Relaxed surfaces of SbGe3Te2 (P-3m1)

Miller indices refer to the conventional cell with roughly a = 4.2 Å, c = 10.1 Å. A slab's termination, or an adsorbate's site, needn't be the most stable one. Unless it was free, the lattice is the bulk crystal's, which may come from another functional.

A (01-12) slab (15 Ge, 5 Sb and 10 Te atoms), relaxed in r2SCAN+rVV10 with the first 6 atoms held:
30
Lattice="4.1268 0 0 0 12.4472 0 0 0 26.1239" pbc="T T F"
Ge 0 0.078 12.992
Sb 2.063 2.052 13.062
Ge 0 4.027 13.132
Te 2.063 6.203 13.061
Ge 0 8.276 13.062
Te 2.063 10.349 13.063
Sb 2.063 10.524 6.938
Te 2.063 6.381 7.036
Te 2.063 2.185 7.088
Ge 0 4.057 7.364
Ge 0 8.241 7.356
Ge 0 12.302 7.453
Ge 2.063 10.48 9.686
Ge 2.063 1.949 10.146
Te 0 4.199 10.08
Ge 2.063 6.228 10.127
Te 0 8.379 10.096
Sb 0 0.042 10.166
Ge 2.063 2.155 15.978
Sb 0 4.062 15.958
Te 0 8.173 16.028
Ge 2.063 10.324 15.997
Te 0 12.353 16.044
Ge 2.063 6.072 16.438
Ge 0 4.25 18.671
Ge 0 0.047 18.76
Ge 0 8.311 18.767
Te 2.063 1.92 19.036
Te 2.063 10.171 19.088
Sb 2.063 6.027 19.186

A (01-11) slab (15 Ge, 5 Sb and 10 Te atoms), relaxed in r2SCAN+rVV10 with the first 14 atoms held:
30
Lattice="4.1268 0 0 -2.0634 10.7988 0 0 0 30.5799" pbc="T T F"
Ge 2.063 10.1 11.596
Sb 2.063 1.183 12.199
Ge 0 3.064 12.801
Te 2.063 5.179 13.322
Ge 0 7.174 13.885
Te 2.063 9.169 14.448
Ge 2.063 0.484 14.969
Sb 0 2.366 15.571
Ge 2.063 4.247 16.174
Te 0 6.361 16.695
Ge 2.063 8.356 17.258
Te 0 10.351 17.82
Ge 0 1.667 18.341
Sb 2.063 3.548 18.944
Ge 0.004 4.713 7.216
Te 2.067 6.519 7.522
Ge -0.002 8.918 8.433
Sb 2.063 10.692 8.84
Ge 2.061 1.847 9.521
Te 0 3.897 9.852
Ge 2.065 5.968 10.454
Te 0 7.894 10.97
Ge -0.005 5.384 19.961
Te 2.064 7.435 20.12
Ge -0.004 9.615 20.8
Te -0.003 0.67 21.205
Ge 2.064 2.977 21.6
Sb 0 4.512 22.553
Ge 2.064 6.959 22.827
Te 0.002 8.69 23.453

A (01-13) slab (30 Ge, 10 Sb and 20 Te atoms), relaxed in r2SCAN+rVV10 with the first 22 atoms held:
60
Lattice="4.1268 0 0 0 29.5836 0 0 0 26.5906" pbc="T T F"
Sb 0 0 11.242
Sb 2.063 14.792 11.242
Ge 0 12.842 11.564
Ge 2.063 27.634 11.564
Te 2.063 10.723 12.064
Te 0 25.515 12.064
Ge 0 8.691 12.473
Ge 2.063 23.483 12.473
Te 2.063 6.659 12.882
Te 0 21.451 12.882
Ge 0 4.54 13.382
Ge 2.063 19.332 13.382
Sb 2.063 2.591 13.704
Sb 0 17.382 13.704
Ge 0 0.641 14.026
Ge 2.063 15.433 14.026
Te 0 13.314 14.526
Te 2.063 28.106 14.526
Ge 2.063 11.282 14.935
Ge 0 26.074 14.935
Te 0 9.25 15.344
Te 2.063 24.041 15.344
Te 2.063 5.268 7.139
Te 2.063 1.1 7.66
Ge 0 3.536 7.69
Ge 2.063 18.35 7.714
Te 0 16.524 7.912
Ge 2.063 13.989 8.625
Ge 0 29.09 8.589
Sb 0 12.214 8.8
Sb 2.063 26.944 8.775
Ge 2.063 10.153 9.385
Ge 0 25.107 9.381
Te 2.063 23.027 9.541
Te 0 8.135 9.557
Ge 2.063 6.072 10.011
Ge 0 20.983 10.215
Te 0 4.027 10.381
Te 2.063 18.953 10.403
Ge 0 16.65 10.798
Ge 2.063 1.963 11.051
Sb 0 5.215 16.147
Ge 2.063 7.15 16.179
Sb 2.063 19.928 16.181
Ge 0 21.946 16.22
Ge 0 17.855 16.361
Ge 2.063 3.303 16.729
Te 0 1.084 16.997
Te 2.063 16.026 17.11
Ge 0 13.807 17.201
Ge 2.063 28.771 17.18
Te 2.063 11.965 17.818
Te 0 26.552 17.863
Ge 2.063 24.665 18.019
Ge 0 9.579 18.058
Sb 2.063 7.926 18.813
Ge 2.063 20.656 18.821
Ge 0 5.513 18.906
Sb 0 22.452 18.887
Te 2.063 3.731 19.461

A (0001) slab (6 Ge, 2 Sb and 4 Te atoms), relaxed in r2SCAN+rVV10 with the first 6 atoms held:
12
Lattice="4.1268 0 0 -2.0634 3.5739 0 0 0 32.8378" pbc="T T F"
Ge 2.063 1.191 12.355
Sb 0 0 13.931
Ge 0 2.383 15.508
Te 2.063 1.191 17.33
Ge 0 0 19.027
Te 0 2.383 20.723
Te 2.063 1.191 7.21
Ge 0 0 8.679
Te 0 2.383 10.693
Ge 2.063 1.191 22.382
Sb 0 0 24.256
Ge 0 2.383 25.625
